Relaxed structures: Ir2RhAl3

Biaxial strain was applied to Ir2RhAl3 in the (001) plane. Positive strain is tensile. The atoms and the rest of the lattice relaxed, so that the only stress is the imposed one.

Ir2RhAl3 (Cmmm), relaxed in SCAN+rVV10 (VASP):
{"group": "Cmmm", "cell": {"a": 4.182, "b": 12.551, "c": 2.958}, "sites": [["Al", "2c", 0, 0.5, 0.5], ["Al", "4j", 0, 0.166, 0.5], ["Ir", "4i", 0, 0.3332, 0], ["Rh", "2a", 0, 0, 0]]}

Ir2RhAl3 (Cmmm), -2% biaxial strain in the (001) plane, relaxed in r2SCAN (our DFT code):
{"group": "Cmmm", "cell": {"a": 4.141, "b": 12.424, "c": 3.067}, "sites": [["Al", "2c", 0, 0.5, 0.5], ["Al", "4j", 0, 0.1655, 0.5], ["Ir", "4i", 0, 0.3334, 0], ["Rh", "2a", 0, 0, 0]]}

Ir2RhAl3 (Cmmm), -2% biaxial strain in the (001) plane, relaxed in PBEsol (our DFT code):
{"group": "Cmmm", "cell": {"a": 4.136, "b": 12.408, "c": 3.069}, "sites": [["Al", "2c", 0, 0.5, 0.5], ["Al", "4j", 0, 0.1654, 0.5], ["Ir", "4i", 0, 0.3334, 0], ["Rh", "2a", 0, 0, 0]]}

Ir2RhAl3 (Cmmm), -2% biaxial strain in the (001) plane, relaxed in SCAN+rVV10 (VASP):
{"group": "Cmmm", "cell": {"a": 4.098, "b": 12.3, "c": 3.035}, "sites": [["Al", "2c", 0, 0.5, 0.5], ["Al", "4j", 0, 0.1658, 0.5], ["Ir", "4i", 0, 0.3332, 0], ["Rh", "2a", 0, 0, 0]]}

Ir2RhAl3 (Cmmm), -2% biaxial strain in the (001) plane, relaxed in HSE06 (our DFT code):
{"group": "Cmmm", "cell": {"a": 4.126, "b": 12.371, "c": 3.04}, "sites": [["Al", "2c", 0, 0.5, 0.5], ["Al", "4j", 0, 0.165, 0.5], ["Ir", "4i", 0, 0.3333, 0], ["Rh", "2a", 0, 0, 0]]}

Ir2RhAl3 (Cmmm), -1% biaxial strain in the (001) plane, relaxed in r2SCAN (our DFT code):
{"group": "Cmmm", "cell": {"a": 4.183, "b": 12.551, "c": 3.017}, "sites": [["Al", "2c", 0, 0.5, 0.5], ["Al", "4j", 0, 0.1655, 0.5], ["Ir", "4i", 0, 0.3334, 0], ["Rh", "2a", 0, 0, 0]]}

Ir2RhAl3 (Cmmm), -1% biaxial strain in the (001) plane, relaxed in PBEsol (our DFT code):
{"group": "Cmmm", "cell": {"a": 4.178, "b": 12.535, "c": 3.015}, "sites": [["Al", "2c", 0, 0.5, 0.5], ["Al", "4j", 0, 0.1654, 0.5], ["Ir", "4i", 0, 0.3333, 0], ["Rh", "2a", 0, 0, 0]]}

Ir2RhAl3 (Cmmm), -1% biaxial strain in the (001) plane, relaxed in SCAN+rVV10 (VASP):
{"group": "Cmmm", "cell": {"a": 4.14, "b": 12.425, "c": 2.988}, "sites": [["Al", "2c", 0, 0.5, 0.5], ["Al", "4j", 0, 0.1658, 0.5], ["Ir", "4i", 0, 0.3332, 0], ["Rh", "2a", 0, 0, 0]]}

Ir2RhAl3 (Cmmm), -1% biaxial strain in the (001) plane, relaxed in HSE06 (our DFT code):
{"group": "Cmmm", "cell": {"a": 4.168, "b": 12.497, "c": 3.009}, "sites": [["Al", "2c", 0, 0.5, 0.5], ["Al", "4j", 0, 0.1652, 0.5], ["Ir", "4i", 0, 0.3333, 0], ["Rh", "2a", 0, 0, 0]]}

Ir2RhAl3 (Cmmm), +1% biaxial strain in the (001) plane, relaxed in r2SCAN (our DFT code):
{"group": "Cmmm", "cell": {"a": 4.268, "b": 12.805, "c": 2.964}, "sites": [["Al", "2c", 0, 0.5, 0.5], ["Al", "4j", 0, 0.1658, 0.5], ["Ir", "4i", 0, 0.3334, 0], ["Rh", "2a", 0, 0, 0]]}

Ir2RhAl3 (Cmmm), +1% biaxial strain in the (001) plane, relaxed in PBEsol (our DFT code):
{"group": "Cmmm", "cell": {"a": 4.263, "b": 12.788, "c": 2.957}, "sites": [["Al", "2c", 0, 0.5, 0.5], ["Al", "4j", 0, 0.1657, 0.5], ["Ir", "4i", 0, 0.3333, 0], ["Rh", "2a", 0, 0, 0]]}

Ir2RhAl3 (Cmmm), +1% biaxial strain in the (001) plane, relaxed in SCAN+rVV10 (VASP):
{"group": "Cmmm", "cell": {"a": 4.224, "b": 12.676, "c": 2.934}, "sites": [["Al", "2c", 0, 0.5, 0.5], ["Al", "4j", 0, 0.1662, 0.5], ["Ir", "4i", 0, 0.3333, 0], ["Rh", "2a", 0, 0, 0]]}

Ir2RhAl3 (Cmmm), +1% biaxial strain in the (001) plane, relaxed in HSE06 (our DFT code):
{"group": "Cmmm", "cell": {"a": 4.252, "b": 12.75, "c": 2.963}, "sites": [["Al", "2c", 0, 0.5, 0.5], ["Al", "4j", 0, 0.1657, 0.5], ["Ir", "4i", 0, 0.3334, 0], ["Rh", "2a", 0, 0, 0]]}

Ir2RhAl3 (Cmmm), +2% biaxial strain in the (001) plane, relaxed in r2SCAN (our DFT code):
{"group": "Cmmm", "cell": {"a": 4.31, "b": 12.932, "c": 2.942}, "sites": [["Al", "2c", 0, 0.5, 0.5], ["Al", "4j", 0, 0.166, 0.5], ["Ir", "4i", 0, 0.3335, 0], ["Rh", "2a", 0, 0, 0]]}

Ir2RhAl3 (Cmmm), +2% biaxial strain in the (001) plane, relaxed in PBEsol (our DFT code):
{"group": "Cmmm", "cell": {"a": 4.305, "b": 12.915, "c": 2.934}, "sites": [["Al", "2c", 0, 0.5, 0.5], ["Al", "4j", 0, 0.1659, 0.5], ["Ir", "4i", 0, 0.3334, 0], ["Rh", "2a", 0, 0, 0]]}

Ir2RhAl3 (Cmmm), +2% biaxial strain in the (001) plane, relaxed in SCAN+rVV10 (VASP):
{"group": "Cmmm", "cell": {"a": 4.266, "b": 12.802, "c": 2.913}, "sites": [["Al", "2c", 0, 0.5, 0.5], ["Al", "4j", 0, 0.1664, 0.5], ["Ir", "4i", 0, 0.3334, 0], ["Rh", "2a", 0, 0, 0]]}

Ir2RhAl3 (Cmmm), +2% biaxial strain in the (001) plane, relaxed in HSE06 (our DFT code):
{"group": "Cmmm", "cell": {"a": 4.295, "b": 12.876, "c": 2.944}, "sites": [["Al", "2c", 0, 0.5, 0.5], ["Al", "4j", 0, 0.1659, 0.5], ["Ir", "4i", 0, 0.3335, 0], ["Rh", "2a", 0, 0, 0]]}

Ir2RhAl3 (Cmmm), +2% biaxial strain in the (001) plane, other dimensions held, relaxed in r2SCAN (our DFT code):
{"group": "Cmmm", "cell": {"a": 4.31, "b": 12.932, "c": 2.988}, "sites": [["Al", "2c", 0, 0.5, 0.5], ["Al", "4j", 0, 0.166, 0.5], ["Ir", "4i", 0, 0.3334, 0], ["Rh", "2a", 0, 0, 0]]}

Ir2RhAl3 (Cmmm), +2% biaxial strain in the (001) plane, other dimensions held, relaxed in PBEsol (our DFT code):
{"group": "Cmmm", "cell": {"a": 4.305, "b": 12.915, "c": 2.983}, "sites": [["Al", "2c", 0, 0.5, 0.5], ["Al", "4j", 0, 0.1659, 0.5], ["Ir", "4i", 0, 0.3334, 0], ["Rh", "2a", 0, 0, 0]]}

Ir2RhAl3 (Cmmm), +2% biaxial strain in the (001) plane, other dimensions held, relaxed in SCAN+rVV10 (VASP):
{"group": "Cmmm", "cell": {"a": 4.266, "b": 12.802, "c": 2.958}, "sites": [["Al", "2c", 0, 0.5, 0.5], ["Al", "4j", 0, 0.1664, 0.5], ["Ir", "4i", 0, 0.3333, 0], ["Rh", "2a", 0, 0, 0]]}

Ir2RhAl3 (Cmmm), +2% biaxial strain in the (001) plane, other dimensions held, relaxed in HSE06 (our DFT code):
{"group": "Cmmm", "cell": {"a": 4.295, "b": 12.876, "c": 2.985}, "sites": [["Al", "2c", 0, 0.5, 0.5], ["Al", "4j", 0, 0.1659, 0.5], ["Ir", "4i", 0, 0.3334, 0], ["Rh", "2a", 0, 0, 0]]}
